Relaxed structures from a DFT study of the intrinsic stacking fault on (111) in a random zinc-blende Cd0.5Hg0.5Te alloy

They can include metastable forms and reference structures, such as a clean host or a free molecule. Learned potentials proposed many of the starting structures, and made any amorphous part.

The alloy (36 Cd, 36 Hg and 72 Te atoms), relaxed in r2SCAN:
144
Lattice="13.9266 -8.0405 0 0 16.0811 0 2.3211 1.3401 22.7634" pbc="T T T"
Cd 9.29 -2.679 0.472
Cd 13.925 -2.683 0.472
Hg 2.328 1.342 0.471
Cd 6.969 1.344 0.473
Hg 11.604 1.345 0.469
Cd 4.643 5.359 0.472
Cd 9.285 5.364 0.473
Hg 13.934 5.363 0.47
Hg 2.319 9.379 0.471
Cd 6.964 9.386 0.473
Hg 11.611 9.381 0.473
Hg 4.647 13.401 0.472
Te 9.281 -2.676 3.31
Te 13.931 -2.677 3.309
Te 2.327 1.337 3.318
Te 6.963 1.34 3.314
Te 11.604 1.351 3.316
Te 4.633 5.355 3.312
Te 9.287 5.355 3.313
Te 13.935 5.356 3.317
Te 2.313 9.376 3.318
Te 6.96 9.378 3.313
Te 11.607 9.379 3.317
Te 4.644 13.406 3.319
Hg 13.927 -5.36 4.265
Cd 6.966 -1.34 4.263
Hg 11.605 -1.337 4.259
Cd 4.646 2.681 4.263
Cd 9.279 2.679 4.267
Cd 13.926 2.68 4.267
Cd 2.322 6.699 4.269
Hg 6.962 6.697 4.267
Hg 11.61 6.698 4.267
Hg 4.639 10.72 4.267
Hg 9.282 10.72 4.264
Cd 2.322 14.741 4.265
Te 13.926 -5.359 7.122
Te 6.963 -1.344 7.11
Te 11.61 -1.335 7.114
Te 4.636 2.676 7.11
Te 9.287 2.675 7.112
Te 13.926 2.682 7.114
Te 2.315 6.705 7.113
Te 6.961 6.695 7.117
Te 11.61 6.704 7.121
Te 4.639 10.716 7.12
Te 9.287 10.721 7.117
Te 2.316 14.744 7.112
Hg 9.288 -2.679 8.07
Cd 13.927 -2.68 8.063
Cd 2.32 1.337 8.067
Hg 6.96 1.337 8.065
Cd 11.606 1.343 8.067
Hg 4.639 5.358 8.073
Hg 9.285 5.361 8.068
Cd 13.928 5.36 8.066
Cd 2.318 9.38 8.069
Hg 6.966 9.378 8.067
Cd 11.604 9.383 8.066
Hg 4.642 13.397 8.07
Te 9.284 -2.675 10.923
Te 13.919 -2.684 10.91
Te 2.318 1.347 10.913
Te 6.961 1.343 10.92
Te 11.608 1.343 10.914
Te 4.639 5.359 10.922
Te 9.285 5.356 10.92
Te 13.931 5.358 10.913
Te 2.32 9.384 10.915
Te 6.967 9.378 10.92
Te 11.606 9.38 10.914
Te 4.646 13.403 10.92
Cd 13.922 -5.361 11.863
Cd 6.964 -1.336 11.863
Cd 11.608 -1.337 11.86
Cd 4.64 2.678 11.861
Cd 9.285 2.677 11.859
Cd 13.928 2.683 11.864
Hg 2.317 6.703 11.869
Hg 6.963 6.698 11.872
Hg 11.608 6.697 11.87
Hg 4.648 10.718 11.869
Hg 9.285 10.721 11.872
Hg 2.324 14.743 11.871
Te 13.929 -5.354 14.701
Te 6.962 -1.341 14.705
Te 11.606 -1.327 14.7
Te 4.632 2.675 14.701
Te 9.28 2.673 14.699
Te 13.931 2.678 14.703
Te 2.316 6.699 14.714
Te 6.966 6.702 14.716
Te 11.602 6.699 14.713
Te 4.652 10.72 14.712
Te 9.284 10.719 14.718
Te 2.325 14.744 14.713
Hg 11.608 -4.012 15.656
Cd 4.647 0.002 15.653
Cd 9.28 -0.002 15.653
Cd 13.926 0.004 15.656
Cd 2.321 4.02 15.654
Hg 6.959 4.016 15.655
Hg 11.605 4.014 15.653
Hg 4.641 8.039 15.662
Cd 9.287 8.041 15.656
Hg 13.924 8.043 15.654
Hg 2.326 12.06 15.657
Cd 6.968 12.064 15.658
Te 11.605 -4.014 18.503
Te 4.64 -0.008 18.493
Te 9.29 -0.007 18.492
Te 13.925 0 18.496
Te 2.319 4.026 18.493
Te 6.954 4.019 18.499
Te 11.601 4.013 18.498
Te 4.635 8.038 18.509
Te 9.283 8.038 18.496
Te 13.923 8.038 18.498
Te 2.323 12.059 18.504
Te 6.963 12.065 18.498
Cd 9.28 -2.682 19.446
Cd 13.928 -2.681 19.443
Hg 2.318 1.339 19.444
Hg 6.962 1.336 19.441
Cd 11.604 1.336 19.444
Cd 4.637 5.357 19.448
Hg 9.28 5.356 19.445
Hg 13.92 5.358 19.446
Cd 2.314 9.383 19.444
Hg 11.605 9.381 19.448
Cd 4.642 13.399 19.445
Hg 6.964 9.378 19.45
Te 9.296 -2.682 22.286
Te 13.929 -2.674 22.283
Te 2.327 1.344 22.287
Te 6.973 1.343 22.287
Te 11.6 1.337 22.283
Te 4.643 5.37 22.286
Te 9.286 5.363 22.296
Te 13.926 5.368 22.292
Te 2.318 9.376 22.284
Te 6.971 9.379 22.296
Te 11.604 9.381 22.295
Te 4.648 13.4 22.284

The alloy (36 Cd, 36 Hg and 72 Te atoms), relaxed in r2SCAN:
144
Lattice="13.9266 -8.0405 0 0 16.0811 0 -2.3211 1.3401 22.7631" pbc="T T T"
Hg 11.607 -6.7 0.472
Hg 4.644 -2.68 0.471
Cd 9.286 -2.68 0.47
Hg 2.325 1.343 0.473
Cd 6.966 1.344 0.472
Hg 11.6 1.345 0.471
Cd -0.006 5.359 0.476
Cd 4.64 5.359 0.473
Cd 9.281 5.363 0.47
Hg 2.317 9.38 0.475
Cd 6.961 9.386 0.469
Hg 0.004 13.404 0.473
Te 11.605 -6.701 3.316
Te 4.645 -2.675 3.318
Te 9.279 -2.676 3.307
Te 2.328 1.337 3.32
Te 6.964 1.34 3.312
Te 11.604 1.351 3.317
Te 0.002 5.364 3.313
Te 4.635 5.355 3.314
Te 9.286 5.353 3.31
Te 2.316 9.375 3.322
Te 6.961 9.378 3.309
Te 0.007 13.398 3.32
Hg 9.283 -5.36 4.262
Cd 2.322 -1.341 4.262
Cd 6.964 -1.339 4.265
Hg 11.604 -1.337 4.262
Hg 0 2.681 4.264
Cd 4.646 2.681 4.265
Cd 9.28 2.679 4.27
Cd 2.322 6.698 4.27
Hg 6.963 6.698 4.265
Hg 11.608 6.699 4.265
Cd 0.001 10.721 4.267
Hg 4.641 10.72 4.267
Te 9.285 -5.359 7.118
Te 2.323 -1.343 7.111
Te 6.969 -1.335 7.11
Te 11.6 -1.336 7.117
Te -0.003 2.678 7.117
Te 4.647 2.674 7.111
Te 9.284 2.68 7.115
Te 2.322 6.694 7.115
Te 6.969 6.703 7.117
Te 11.602 6.704 7.119
Te -0.003 10.718 7.114
Te 4.646 10.719 7.12
Cd 11.604 -6.7 8.066
Hg 4.645 -2.682 8.074
Cd 9.284 -2.681 8.062
Hg 2.319 1.339 8.067
Cd 6.966 1.34 8.069
Cd 11.607 1.342 8.067
Hg -0.005 5.362 8.072
Hg 4.646 5.357 8.069
Cd 9.285 5.358 8.064
Hg 2.322 9.377 8.069
Cd 6.965 9.381 8.065
Hg 0.001 13.402 8.07
Te 11.602 -6.694 10.913
Te 4.642 -2.674 10.924
Te 9.276 -2.684 10.91
Te 2.319 1.343 10.922
Te 6.965 1.343 10.915
Te 11.604 1.342 10.914
Te -0.004 5.359 10.923
Te 4.642 5.356 10.92
Te 9.289 5.358 10.911
Te 2.324 9.378 10.92
Te 6.964 9.38 10.913
Te 0.004 13.402 10.92
Cd 2.32 -1.337 11.864
Cd 6.966 -1.337 11.86
Hg 11.601 -1.338 11.869
Cd -0.003 2.678 11.863
Cd 4.643 2.678 11.859
Cd 9.287 2.683 11.864
Hg 2.32 6.698 11.87
Hg 6.966 6.697 11.869
Hg 11.609 6.702 11.871
Hg 0.004 10.718 11.868
Hg 4.642 10.721 11.871
Cd 9.279 10.72 11.863
Te 9.287 -5.354 14.701
Te 6.963 -1.326 14.7
Te 11.599 -1.341 14.715
Te -0.011 2.675 14.703
Te 4.637 2.673 14.7
Te 9.289 2.678 14.702
Te 2.323 6.702 14.714
Te 6.96 6.699 14.712
Te 11.609 6.703 14.713
Te 0.009 10.72 14.711
Te 4.641 10.72 14.717
Te 2.319 14.74 14.706
Hg 6.966 -4.012 15.655
Cd 11.605 -4.021 15.655
Cd 0.004 0.002 15.655
Cd 4.637 -0.002 15.653
Cd 9.284 0.004 15.656
Hg 2.316 4.017 15.655
Hg 6.963 4.014 15.652
Hg 11.611 4.019 15.658
Hg -0.001 8.039 15.662
Cd 4.644 8.041 15.655
Hg 9.282 8.043 15.654
Cd 2.325 12.064 15.658
Te 6.967 -4.014 18.502
Te 11.607 -4.014 18.494
Te 4.651 -0.006 18.491
Te 9.286 0 18.496
Te 2.314 4.02 18.499
Te 6.963 4.014 18.498
Te 11.611 4.018 18.505
Te -0.005 8.038 18.51
Te 4.644 8.038 18.495
Te 9.285 8.038 18.498
Te 2.323 12.065 18.497
Te 0.001 16.073 18.494
Hg 11.605 -6.701 19.445
Cd 9.289 -2.68 19.443
Hg 2.323 1.336 19.441
Cd 6.965 1.336 19.443
Cd 11.601 1.343 19.446
Cd -0.002 5.357 19.449
Hg 4.64 5.356 19.444
Hg 9.281 5.358 19.446
Hg 2.325 9.378 19.45
Hg 6.966 9.38 19.445
Cd 0.003 13.399 19.447
Cd 4.641 13.399 19.444
Te 11.608 -6.696 22.288
Te 4.65 -2.683 22.283
Te 9.283 -2.673 22.283
Te 2.327 1.344 22.286
Te 6.954 1.337 22.282
Te 11.599 1.336 22.286
Te -0.003 5.371 22.288
Te 4.64 5.362 22.294
Te 9.28 5.367 22.292
Te 2.324 9.378 22.295
Te 6.958 9.38 22.292
Te 0.002 13.4 22.286

The alloy (36 Cd, 36 Hg and 72 Te atoms), relaxed in r2SCAN:
144
Lattice="13.9266 -8.0405 0 0 16.0811 0 0 -2.6802 22.763" pbc="T T T"
Hg 11.609 -6.703 0.473
Hg 4.645 -2.682 0.47
Cd 9.289 -2.682 0.469
Cd 13.923 -2.684 0.474
Hg 2.326 1.34 0.474
Cd 6.968 1.342 0.475
Hg 11.602 1.342 0.47
Cd 4.642 5.356 0.474
Cd 9.284 5.361 0.471
Hg 2.318 9.377 0.473
Cd 6.963 9.383 0.471
Hg 0.005 13.401 0.47
Te 11.606 -6.701 3.316
Te 4.644 -2.674 3.317
Te 9.281 -2.674 3.307
Te 2.327 1.339 3.321
Te 6.964 1.341 3.315
Te 11.604 1.351 3.317
Te 0.004 5.366 3.311
Te 4.635 5.356 3.314
Te 9.287 5.355 3.311
Te 2.314 9.377 3.32
Te 6.962 9.38 3.311
Te 0.007 13.399 3.317
Hg 9.283 -5.359 4.26
Cd 2.322 -1.339 4.264
Cd 6.965 -1.338 4.264
Hg 11.605 -1.335 4.262
Hg 0 2.682 4.266
Cd 4.646 2.681 4.266
Cd 9.28 2.679 4.269
Cd 2.324 6.7 4.27
Hg 6.964 6.7 4.267
Hg 11.608 6.7 4.267
Cd 0.001 10.722 4.266
Hg 4.64 10.721 4.264
Te 9.29 -5.354 7.115
Te 13.92 -5.355 7.12
Te 2.316 -1.343 7.111
Te 6.967 -1.347 7.11
Te 11.606 -1.338 7.119
Te 4.64 2.674 7.113
Te 9.289 2.684 7.113
Te 13.922 2.685 7.113
Te 2.319 6.698 7.114
Te 6.966 6.702 7.117
Te 11.605 6.702 7.123
Te 4.643 10.718 7.116
Cd 11.604 -6.699 8.064
Hg 4.639 -2.682 8.067
Cd 9.286 -2.677 8.067
Hg 2.316 1.339 8.074
Hg 6.964 1.336 8.068
Cd 11.606 1.342 8.064
Cd 0.002 5.364 8.067
Hg 4.646 5.355 8.068
Cd 9.282 5.36 8.066
Hg 2.321 9.38 8.07
Hg 6.968 9.383 8.072
Cd -0.001 13.4 8.068
Te 11.597 -6.705 10.912
Te 4.64 -2.678 10.922
Te 9.286 -2.678 10.914
Te 13.925 -2.678 10.914
Te 2.317 1.338 10.923
Te 6.964 1.335 10.918
Te 11.61 1.336 10.911
Te 4.645 5.357 10.919
Te 9.285 5.359 10.913
Te 13.923 5.366 10.913
Te 2.325 9.381 10.92
Te 6.963 9.385 10.925
Cd 9.287 -5.358 11.861
Hg 13.922 -5.359 11.87
Cd 2.318 -1.343 11.862
Cd 6.964 -1.343 11.859
Cd 11.607 -1.338 11.864
Hg 4.642 2.677 11.87
Hg 9.287 2.675 11.867
Hg 2.326 6.697 11.867
Hg 6.963 6.699 11.872
Cd 11.6 6.698 11.863
Hg 0.003 10.721 11.87
Cd 4.642 10.723 11.865
Te 13.921 -5.363 14.716
Te 9.284 -5.348 14.701
Te 2.311 -1.346 14.703
Te 6.959 -1.348 14.7
Te 11.61 -1.344 14.702
Te 4.645 2.681 14.714
Te 9.281 2.678 14.711
Te 2.33 6.699 14.711
Te 6.962 6.698 14.717
Te 11.608 6.706 14.701
Te 0.003 10.722 14.712
Te 4.641 10.718 14.706
Cd 6.958 -4.022 15.653
Cd 11.605 -4.017 15.656
Cd -0.001 -0.002 15.655
Hg 4.638 -0.004 15.655
Hg 9.284 -0.006 15.652
Hg 2.321 4.018 15.661
Cd 6.966 4.019 15.655
Hg 11.603 4.022 15.653
Hg 0.005 8.039 15.657
Cd 4.646 8.042 15.658
Hg 9.287 8.048 15.656
Cd 2.325 12.062 15.654
Te 6.97 -4.024 18.492
Te 11.605 -4.017 18.496
Te 0 0.009 18.493
Te 4.634 0.003 18.499
Te 9.282 -0.004 18.498
Te 2.315 4.021 18.509
Te 6.964 4.02 18.495
Te 11.604 4.021 18.498
Te 0.004 8.041 18.504
Te 4.643 8.047 18.498
Te 9.286 8.05 18.502
Te 2.321 12.056 18.493
Cd 11.609 -6.698 19.443
Hg 4.642 -2.681 19.442
Cd 9.284 -2.681 19.444
Cd 13.921 -2.675 19.445
Cd 2.318 1.34 19.449
Hg 6.96 1.339 19.445
Hg 11.601 1.34 19.445
Hg 9.285 5.363 19.446
Hg 13.925 5.362 19.444
Cd 2.323 9.381 19.446
Cd 6.961 9.381 19.445
Hg 4.644 5.36 19.45
Te 11.606 -6.697 22.282
Te 4.65 -2.679 22.287
Te 9.277 -2.685 22.282
Te 13.921 -2.687 22.285
Te 2.32 1.348 22.287
Te 6.963 1.339 22.296
Te 11.603 1.344 22.291
Te 4.648 5.355 22.296
Te 9.281 5.357 22.293
Te 2.325 9.377 22.285
Te 6.973 9.375 22.284
Te 0.005 13.402 22.287

The alloy (36 Cd, 36 Hg and 72 Te atoms), relaxed in r2SCAN:
144
Lattice="13.9266 -8.0405 0 0 16.0811 0 -2.3211 1.3401 22.7626" pbc="T T T"
Hg 11.611 -6.703 0.474
Hg 4.647 -2.681 0.47
Cd 9.29 -2.682 0.472
Hg 2.329 1.341 0.472
Cd 6.969 1.342 0.473
Hg 11.604 1.341 0.473
Cd -0.002 5.356 0.476
Cd 4.643 5.358 0.473
Cd 9.285 5.362 0.473
Hg 2.319 9.378 0.474
Cd 6.964 9.384 0.47
Hg 0.008 13.401 0.473
Te 4.642 -2.673 3.316
Te 9.279 -2.677 3.31
Te 2.326 1.34 3.319
Te 6.962 1.341 3.314
Te 11.603 1.349 3.32
Te 0.002 5.364 3.314
Te 4.634 5.359 3.313
Te 9.285 5.355 3.313
Te 2.314 9.377 3.321
Te 6.958 9.381 3.311
Te 11.605 9.377 3.317
Te 0.007 13.397 3.32
Cd 2.322 -1.338 4.258
Cd 6.963 -1.339 4.26
Hg 11.603 -1.339 4.262
Hg -0.002 2.68 4.262
Cd 4.645 2.684 4.259
Cd 9.278 2.68 4.264
Cd 2.321 6.699 4.266
Hg 6.963 6.701 4.264
Hg 11.608 6.697 4.266
Cd -0.001 10.721 4.264
Hg 4.638 10.724 4.264
Hg 9.282 10.719 4.259
Te 2.316 -1.335 7.098
Te 6.969 -1.335 7.099
Te 11.605 -1.341 7.113
Te -0.008 2.675 7.109
Te 4.642 2.686 7.099
Te 9.293 2.675 7.102
Te 2.316 6.705 7.104
Te 6.967 6.703 7.107
Te 11.605 6.699 7.116
Te -0.006 10.716 7.104
Te 4.645 10.726 7.108
Te 9.29 10.716 7.106
Hg 4.642 0.005 8.048
Hg 6.967 -4.017 8.056
Cd 11.604 -4.018 8.054
Cd 9.286 0 8.056
Hg 2.317 4.022 8.056
Hg 6.966 4.021 8.056
Cd 11.608 4.02 8.058
Cd -0.001 8.04 8.058
Hg 4.642 8.044 8.055
Cd 9.285 8.039 8.057
Hg 2.321 12.063 8.055
Cd 0 16.078 8.057
Te 6.967 -4.018 10.911
Te 11.605 -4.027 10.901
Te 0.006 0.002 10.902
Te 4.643 -0.003 10.905
Te 9.279 0.005 10.901
Te 2.321 4.014 10.909
Te 6.964 4.016 10.91
Te 11.601 4.021 10.904
Te -0.001 8.038 10.905
Te 4.641 8.043 10.908
Te 9.282 8.045 10.904
Te 2.321 12.064 10.907
Cd 9.284 -5.361 11.858
Cd 2.323 -1.339 11.856
Cd 6.964 -1.34 11.853
Hg 11.603 -1.34 11.861
Cd -0.001 2.681 11.855
Cd 4.643 2.677 11.85
Cd 9.287 2.683 11.858
Hg 2.322 6.698 11.861
Hg 6.961 6.7 11.863
Hg 11.605 6.703 11.863
Hg -0.002 10.719 11.858
Hg 4.642 10.723 11.864
Te 9.284 -5.356 14.703
Te 6.963 -1.33 14.701
Te 11.6 -1.342 14.712
Te -0.01 2.677 14.701
Te 4.638 2.675 14.699
Te 9.289 2.679 14.704
Te 2.323 6.702 14.712
Te 6.961 6.697 14.714
Te 11.608 6.702 14.712
Te 0.008 10.72 14.709
Te 4.642 10.719 14.717
Te 2.32 14.74 14.703
Hg 6.965 -4.014 15.662
Cd 11.604 -4.021 15.654
Cd 0.004 0.003 15.651
Cd 4.637 -0.001 15.651
Cd 9.284 0.003 15.654
Hg 2.317 4.019 15.658
Hg 6.963 4.014 15.659
Hg 11.612 4.019 15.66
Hg -0.001 8.04 15.662
Cd 4.644 8.04 15.655
Hg 9.282 8.041 15.659
Cd 2.324 12.064 15.656
Te 6.964 -4.013 18.506
Te 11.605 -4.013 18.493
Te 4.649 -0.005 18.49
Te 9.284 0 18.495
Te 2.313 4.021 18.501
Te 6.96 4.014 18.502
Te 11.609 4.019 18.506
Te -0.007 8.04 18.508
Te 4.642 8.039 18.495
Te 9.283 8.039 18.501
Te 2.321 12.066 18.496
Te -0.001 16.074 18.491
Hg 11.605 -6.7 19.444
Cd 9.288 -2.68 19.444
Hg 2.321 1.337 19.44
Cd 6.963 1.335 19.445
Cd 11.599 1.343 19.445
Cd -0.005 5.359 19.448
Hg 4.638 5.358 19.446
Hg 9.28 5.358 19.449
Hg 2.323 9.379 19.449
Hg 6.963 9.38 19.448
Cd 0.002 13.401 19.445
Cd 4.638 13.401 19.445
Te 11.612 -6.699 22.288
Te 4.654 -2.685 22.284
Te 9.287 -2.676 22.284
Te 2.331 1.342 22.285
Te 6.958 1.334 22.284
Te 11.602 1.333 22.286
Te 0.001 5.369 22.287
Te 4.644 5.361 22.297
Te 9.284 5.364 22.295
Te 2.328 9.377 22.294
Te 6.961 9.378 22.295
Te 0.006 13.398 22.284

The alloy (36 Cd, 36 Hg and 72 Te atoms), relaxed in r2SCAN:
144
Lattice="13.9266 -8.0405 0 0 16.0811 0 0 -2.6802 22.7627" pbc="T T T"
Hg 11.61 -6.701 0.474
Hg 4.646 -2.678 0.469
Cd 9.289 -2.679 0.472
Cd 13.923 -2.682 0.477
Hg 2.327 1.343 0.474
Cd 6.968 1.345 0.474
Hg 11.602 1.344 0.473
Cd 4.642 5.36 0.473
Cd 9.283 5.364 0.473
Hg 2.318 9.38 0.473
Cd 6.963 9.387 0.469
Hg 0.006 13.404 0.472
Te 11.606 -6.706 3.318
Te 4.644 -2.675 3.316
Te 9.281 -2.679 3.31
Te 2.327 1.337 3.321
Te 6.963 1.339 3.315
Te 11.605 1.346 3.319
Te 0.004 5.36 3.314
Te 4.636 5.356 3.313
Te 9.286 5.351 3.313
Te 2.315 9.375 3.32
Te 6.96 9.379 3.309
Te 0.008 13.395 3.319
Hg 9.283 -5.364 4.259
Cd 2.322 -1.342 4.259
Cd 6.965 -1.341 4.261
Hg 11.605 -1.341 4.261
Hg -0.001 2.677 4.265
Cd 4.646 2.681 4.261
Cd 9.28 2.676 4.266
Cd 2.323 6.697 4.265
Hg 6.965 6.699 4.262
Hg 11.609 6.694 4.265
Cd 0.001 10.719 4.264
Hg 4.64 10.721 4.26
Te 9.29 -5.363 7.105
Te 13.919 -5.365 7.112
Te 2.315 -1.334 7.099
Te 6.969 -1.334 7.1
Te 11.606 -1.339 7.111
Te 4.641 2.687 7.101
Te 9.292 2.675 7.104
Te 13.92 2.677 7.104
Te 2.316 6.707 7.103
Te 6.967 6.706 7.105
Te 11.604 6.699 7.115
Te 4.643 10.728 7.104
Hg 4.642 0.006 8.05
Hg 6.967 -4.016 8.053
Cd 11.604 -4.016 8.054
Cd -0.001 -0.001 8.058
Cd 9.285 0.001 8.059
Hg 2.316 4.024 8.058
Hg 6.965 4.023 8.054
Cd 11.606 4.019 8.058
Cd 0 8.043 8.059
Hg 4.643 8.045 8.052
Cd 9.284 8.042 8.057
Hg 2.32 12.064 8.053
Te 13.924 -8.047 10.904
Te 6.963 -4.022 10.911
Te 11.601 -4.014 10.902
Te 4.642 -0.007 10.904
Te 9.284 -0.006 10.905
Te 13.923 0 10.904
Te 2.321 4.019 10.909
Te 6.961 4.025 10.906
Te 11.603 4.026 10.904
Te 4.641 8.045 10.906
Te 9.288 8.045 10.904
Te 2.325 12.064 10.907
Cd 9.288 -5.36 11.855
Cd 2.32 -1.337 11.854
Cd 6.963 -1.339 11.852
Cd 11.607 -1.335 11.86
Hg 0 2.68 11.861
Hg 4.643 2.675 11.858
Hg 9.281 2.68 11.859
Hg 13.924 2.682 11.862
Hg 2.321 6.699 11.859
Hg 6.961 6.705 11.863
Cd 11.601 6.702 11.859
Cd 4.641 10.722 11.857
Te 9.284 -5.351 14.702
Te 13.922 -5.363 14.714
Te 2.313 -1.345 14.701
Te 6.959 -1.345 14.7
Te 11.61 -1.343 14.705
Te 4.644 2.68 14.711
Te 9.282 2.676 14.711
Te 2.329 6.698 14.711
Te 6.964 6.698 14.715
Te 11.606 6.703 14.703
Te 0.003 10.721 14.713
Te 4.641 10.718 14.704
Cd 6.959 -4.022 15.651
Cd 11.605 -4.018 15.655
Cd -0.001 -0.002 15.654
Hg 4.638 -0.002 15.658
Hg 9.284 -0.006 15.657
Hg 2.321 4.017 15.664
Cd 6.966 4.017 15.653
Hg 11.603 4.018 15.658
Hg 0.006 8.038 15.661
Cd 4.646 8.041 15.656
Hg 9.286 8.046 15.661
Cd 2.325 12.062 15.652
Te 6.97 -4.027 18.49
Te 11.605 -4.021 18.496
Te 0 0.006 18.493
Te 4.634 0 18.501
Te 9.282 -0.007 18.501
Te 2.315 4.018 18.509
Te 6.964 4.017 18.493
Te 11.604 4.017 18.501
Te 0.004 8.038 18.507
Te 4.643 8.044 18.496
Te 9.286 8.046 18.506
Te 2.321 12.053 18.492
Cd 11.609 -6.701 19.445
Hg 4.643 -2.684 19.44
Cd 9.284 -2.686 19.444
Cd 13.921 -2.679 19.446
Cd 2.317 1.337 19.449
Hg 6.96 1.337 19.446
Hg 11.601 1.337 19.448
Hg 4.645 5.358 19.449
Hg 9.285 5.359 19.447
Cd 2.324 9.379 19.446
Cd 6.96 9.38 19.444
Hg -0.001 13.4 19.445
Te 11.607 -6.694 22.285
Te 4.65 -2.675 22.286
Te 9.277 -2.683 22.284
Te 13.922 -2.685 22.286
Te 6.963 1.343 22.297
Te 11.603 1.347 22.294
Te 2.32 1.351 22.288
Te 4.648 5.359 22.294
Te 9.281 5.36 22.294
Te 2.325 9.38 22.285
Te 6.973 9.379 22.284
Te 0.005 13.405 22.288

The alloy (36 Cd, 36 Hg and 72 Te atoms), relaxed in r2SCAN:
144
Lattice="13.9266 -8.0405 0 0 16.0811 0 2.3211 1.3401 22.7629" pbc="T T T"
Cd 9.287 -2.682 0.471
Cd 13.921 -2.685 0.476
Hg 2.326 1.34 0.473
Cd 6.966 1.342 0.472
Hg 11.6 1.341 0.472
Cd 4.64 5.358 0.472
Cd 9.282 5.362 0.474
Hg 13.931 5.361 0.473
Hg 2.317 9.378 0.473
Cd 6.961 9.384 0.471
Hg 11.608 9.377 0.474
Hg 4.644 13.4 0.471
Te 9.283 -2.677 3.309
Te 13.932 -2.678 3.313
Te 2.329 1.339 3.32
Te 6.965 1.342 3.313
Te 11.606 1.349 3.319
Te 4.637 5.36 3.312
Te 9.288 5.355 3.314
Te 13.937 5.357 3.32
Te 2.317 9.377 3.32
Te 6.961 9.382 3.312
Te 11.608 9.377 3.318
Te 4.646 13.408 3.317
Hg 13.927 -5.361 4.263
Cd 6.967 -1.338 4.258
Hg 11.606 -1.339 4.26
Cd 4.647 2.685 4.257
Cd 9.281 2.679 4.264
Cd 13.929 2.68 4.262
Cd 2.324 6.699 4.265
Hg 6.965 6.701 4.264
Hg 11.611 6.696 4.267
Hg 4.641 10.723 4.265
Hg 9.285 10.719 4.261
Cd 2.325 14.742 4.262
Te 13.918 -5.367 7.11
Te 6.969 -1.334 7.097
Te 11.604 -1.341 7.11
Te 4.64 2.687 7.097
Te 9.292 2.675 7.102
Te 13.918 2.675 7.102
Te 2.314 6.705 7.103
Te 6.965 6.703 7.107
Te 11.605 6.698 7.117
Te 4.641 10.725 7.109
Te 9.29 10.717 7.107
Te 2.315 14.745 7.102
Hg 4.642 0.005 8.047
Cd 11.602 -4.018 8.055
Cd 9.284 0 8.057
Cd 13.925 -0.001 8.057
Hg 2.315 4.023 8.056
Hg 6.964 4.021 8.054
Cd 11.605 4.02 8.059
Hg 4.64 8.042 8.056
Cd 9.284 8.041 8.054
Cd 13.926 8.037 8.06
Hg 2.319 12.063 8.058
Hg 6.965 12.064 8.053
Te 11.611 -4.015 10.903
Te 4.647 0.002 10.901
Te 9.284 -0.002 10.903
Te 13.922 0.005 10.902
Te 2.319 4.014 10.909
Te 6.963 4.015 10.908
Te 11.604 4.014 10.905
Te 4.638 8.039 10.909
Te 9.281 8.043 10.902
Te 13.927 8.044 10.906
Te 2.317 12.061 10.91
Te 6.961 12.063 10.907
Cd 13.922 -5.362 11.857
Cd 6.963 -1.34 11.854
Cd 11.606 -1.339 11.855
Cd 4.642 2.68 11.852
Cd 9.284 2.679 11.852
Cd 13.925 2.683 11.859
Hg 2.319 6.699 11.863
Hg 6.96 6.7 11.861
Hg 11.604 6.701 11.861
Hg 4.64 10.719 11.86
Hg 9.286 10.725 11.861
Hg 2.325 14.741 11.863
Te 13.928 -5.356 14.703
Te 6.963 -1.341 14.702
Te 11.606 -1.329 14.701
Te 4.634 2.676 14.7
Te 9.281 2.676 14.7
Te 13.933 2.679 14.705
Te 2.317 6.699 14.716
Te 6.966 6.702 14.713
Te 11.604 6.697 14.711
Te 4.651 10.72 14.712
Te 9.285 10.72 14.713
Te 2.325 14.742 14.714
Cd 9.28 -0.001 15.65
Hg 11.607 -4.014 15.66
Cd 4.647 0.003 15.652
Cd 13.927 0.004 15.656
Cd 2.321 4.019 15.655
Hg 6.959 4.019 15.658
Hg 11.606 4.015 15.657
Hg 4.643 8.039 15.665
Cd 9.288 8.041 15.652
Hg 13.925 8.041 15.658
Hg 2.328 12.06 15.664
Cd 6.969 12.064 15.656
Te 11.608 -4.013 18.505
Te 4.643 -0.007 18.491
Te 9.292 -0.005 18.489
Te 13.927 0 18.496
Te 2.322 4.027 18.493
Te 6.956 4.021 18.501
Te 11.604 4.014 18.501
Te 4.637 8.04 18.511
Te 9.286 8.04 18.493
Te 13.926 8.038 18.501
Te 2.326 12.06 18.509
Te 6.965 12.066 18.495
Cd 9.282 -2.68 19.445
Cd 13.931 -2.68 19.444
Hg 2.321 1.34 19.445
Hg 6.964 1.336 19.44
Cd 11.606 1.335 19.444
Cd 4.639 5.358 19.449
Hg 9.282 5.359 19.445
Hg 13.922 5.358 19.449
Cd 2.315 9.383 19.447
Hg 6.967 9.38 19.449
Hg 11.606 9.381 19.448
Cd 4.646 13.4 19.446
Te 9.292 -2.685 22.284
Te 13.926 -2.677 22.284
Te 2.325 1.341 22.288
Te 6.97 1.342 22.286
Te 11.596 1.334 22.283
Te 4.64 5.368 22.288
Te 9.283 5.361 22.296
Te 13.923 5.364 22.295
Te 2.315 9.373 22.287
Te 6.968 9.377 22.294
Te 11.6 9.378 22.295
Te 4.645 13.398 22.285
